Relaxed structures from a DFT study of the reaction Ni(Cp)* → Ni(cyclo[CCHCHCHCH])* + H* on Al/Ni-terminated NiAl(110) precovered with 1.8 Ni(Cp) per nm²

They can include metastable forms and reference structures, such as a clean host or a free molecule. Learned potentials proposed many of the starting structures, and made any amorphous part.

A slab (Al56C15H15Ni59), relaxed in rev-vdW-DF2 with the first 56 atoms held:
145
Lattice="14.112 0 0 -4.704 11.6418 0 0 0 25" pbc="T T F"
Ni 0 0 6
Ni 7.056 0 6
Al 4.704 0.832 6
Al 11.76 0.832 6
Ni 2.352 1.663 6
Ni 9.408 1.663 6
Al 0 2.495 6
Al 7.056 2.495 6
Ni 4.704 3.326 6
Ni 11.76 3.326 6
Al 2.352 4.158 6
Al 9.408 4.158 6
Ni 0 4.989 6
Ni 7.056 4.989 6
Al -2.352 5.821 6
Al 4.704 5.821 6
Ni 2.352 6.652 6
Ni 9.408 6.652 6
Al 0 7.484 6
Al 7.056 7.484 6
Ni -2.352 8.316 6
Ni 4.704 8.316 6
Al 2.352 9.147 6
Al 9.408 9.147 6
Ni 0 9.979 6
Ni 7.056 9.979 6
Al -2.352 10.81 6
Al 4.704 10.81 6
Ni 3.528 0 8.037
Ni 10.584 0 8.037
Al 1.176 0.832 8.037
Al 8.232 0.832 8.037
Ni 5.88 1.663 8.037
Ni 12.936 1.663 8.037
Al 3.528 2.495 8.037
Al 10.584 2.495 8.037
Ni 1.176 3.326 8.037
Ni 8.232 3.326 8.037
Al -1.176 4.158 8.037
Al 5.88 4.158 8.037
Ni 3.528 4.989 8.037
Ni 10.584 4.989 8.037
Al 1.176 5.821 8.037
Al 8.232 5.821 8.037
Ni -1.176 6.652 8.037
Ni 5.88 6.652 8.037
Al 3.528 7.484 8.037
Al 10.584 7.484 8.037
Ni 1.176 8.316 8.037
Ni 8.232 8.316 8.037
Al -1.176 9.147 8.037
Al 5.88 9.147 8.037
Ni -3.528 9.979 8.037
Ni 3.528 9.979 8.037
Al 1.176 10.81 8.037
Al 8.232 10.81 8.037
Al 4.7 0.834 10.044
Al -0.02 2.484 10.035
Al 7.031 2.474 10.033
Al -2.337 5.843 10.043
Al 4.72 5.827 10.029
Al 7.06 7.469 10.032
Ni 4.708 8.32 10.031
Ni 0.02 9.979 10.037
Al -2.33 10.834 10.028
Ni 2.343 11.623 10.039
Ni 9.389 11.62 10.046
Al 11.748 0.824 10.053
Ni 2.363 1.693 10.051
Ni 9.408 1.666 10.059
Ni 4.676 3.321 10.051
Ni 11.735 3.325 10.051
Al 2.349 4.167 10.116
Al 9.409 4.161 10.132
Ni 0.018 5.001 10.058
Ni 7.081 4.979 10.055
Ni 2.347 6.647 10.065
Ni 9.416 6.649 10.091
Al 0.011 7.487 10.063
Ni -2.351 8.327 10.065
Al 2.359 9.14 10.067
Al 9.411 9.135 10.134
Ni 7.066 9.975 10.06
Al 4.701 10.808 10.066
Ni 10.596 0.002 11.982
Ni 3.559 0.052 11.976
Ni 5.82 1.641 11.979
Ni 12.893 1.634 11.966
Ni 8.088 3.204 11.995
Ni 1.049 3.253 11.993
Ni 3.657 5.083 11.994
Ni 10.709 5.133 12.015
Ni 5.915 6.632 11.965
Ni -1.149 6.679 11.988
Ni 8.101 8.17 12.024
Ni 1.19 8.292 11.995
Ni 3.525 9.971 12
Ni -3.36 10.082 11.989
Al 1.167 0.842 12.148
Al 8.21 0.79 12.174
Al 10.559 2.522 12.23
Al 5.874 4.143 12.167
Al -1.186 4.16 12.161
Al 3.557 7.501 12.184
Al 5.86 9.142 12.184
Al -1.122 9.165 12.189
Al 1.175 10.8 12.209
Al 8.246 10.765 12.233
Al 3.488 2.549 12.291
Al 8.275 5.718 12.324
Al 1.205 5.787 12.283
Al 10.566 7.58 12.311
Ni 9.457 4.043 13.784
Ni 2.35 4.181 13.791
Ni 9.386 9.247 13.77
H 11.624 2.778 15.242
H 0.259 0.078 15.253
H 9.212 1.552 15.252
H 7.255 10.488 15.297
C 9.383 2.62 15.365
C 10.659 3.269 15.355
C 8.224 9.999 15.378
C 9.499 10.65 15.364
H 3.289 2.074 15.547
H 0.636 2.648 15.521
C 2.847 3.068 15.523
C 1.448 3.372 15.522
C 3.564 4.308 15.515
H 4.645 4.425 15.51
C 10.443 4.668 15.541
C 1.302 4.794 15.52
H 0.362 5.342 15.535
C 2.612 5.372 15.515
H 2.84 6.436 15.513
C 8.449 8.598 15.542
C -3.604 9.654 15.52
H -2.531 9.831 15.544
H 7.311 3.438 15.614
C 8.382 3.617 15.561
H 11.222 5.426 15.574
H 7.671 7.839 15.585
C 9.861 8.385 15.637
C 9.035 4.884 15.676
H 10.359 7.434 15.796
H 8.544 5.834 15.863
